Relaxed surfaces of RbAg2Au3 (P6/mmm)

Miller indices refer to the conventional cell with roughly a = 5.8 Å, c = 4.5 Å. A slab's termination, or an adsorbate's site, needn't be the most stable one. Unless it was free, the lattice is the bulk crystal's, which may come from another functional.

A (10-11) slab (6 Ag, 9 Au and 3 Rb atoms), relaxed in RPBE with the first 6 atoms held:
18
Lattice="5.9833 0 0 2.9917 6.9453 0 0 0 25.1008" pbc="T T F"
Rb 5.983 3.079 11.4
Au 4.487 6.552 11.4
Au 7.479 6.552 11.4
Ag 2.992 1.791 12.55
Au 2.992 4.619 13.125
Ag 5.983 0.502 13.701
Rb 5.983 0.014 7.509
Au 1.424 3.302 8.181
Au 4.559 3.302 8.181
Ag 5.983 5.567 9.098
Au 2.992 1.418 9.624
Ag 2.992 4.423 10.238
Au 1.495 2.722 14.822
Au 4.488 2.722 14.822
Rb 5.983 6.245 15.162
Ag 2.992 4.705 16.257
Au 5.983 0.523 16.481
Ag 5.983 3.277 17.147

A (10-11) slab with CO added as an adsorbate (6 Ag, 9 Au, 1 C, 1 O and 3 Rb atoms), relaxed in RPBE with the first 12 atoms held:
20
Lattice="5.9833 0 0 2.9917 6.9453 0 0 0 25.1008" pbc="T T F"
Rb 5.983 0.014 6.259
Au 1.424 3.302 6.931
Au 4.559 3.302 6.931
Ag 5.983 5.567 7.848
Au 2.992 1.418 8.374
Ag 2.992 4.423 8.988
Rb 5.983 3.079 10.15
Au 4.487 6.552 10.15
Au 7.479 6.552 10.15
Ag 2.992 1.791 11.3
Au 2.992 4.619 11.875
Ag 5.983 0.502 12.451
Au 1.5 2.705 13.611
Au 4.483 2.705 13.611
Rb 5.983 6.18 13.865
Ag 2.992 4.661 15.027
Au 5.983 0.457 15.23
Ag 5.983 3.181 15.941
C 5.983 4.016 17.861
O 5.983 4.621 18.836

A (10-11) slab with CO added as an adsorbate (6 Ag, 9 Au, 1 C, 1 O and 3 Rb atoms), relaxed in RPBE with the first 12 atoms held:
20
Lattice="5.9833 0 0 2.9917 6.9453 0 0 0 25.1008" pbc="T T F"
Ag 5.983 3.277 6.704
Au 5.983 0.523 7.37
Ag 2.992 4.705 7.594
Rb 5.983 6.245 8.688
Au 1.495 2.722 9.029
Au 4.488 2.722 9.029
Ag 5.983 0.502 10.15
Au 2.992 4.619 10.725
Ag 2.992 1.791 11.3
Rb 5.983 3.079 12.451
Au 4.487 6.552 12.451
Au 7.479 6.552 12.451
Ag 2.992 4.489 13.688
Au 2.992 1.505 14.176
Ag 5.984 5.578 14.689
Au 1.609 3.335 15.873
Au 4.374 3.336 15.873
Rb 2.992 6.922 16.673
C 5.984 3.81 17.1
O 5.984 4.338 18.183
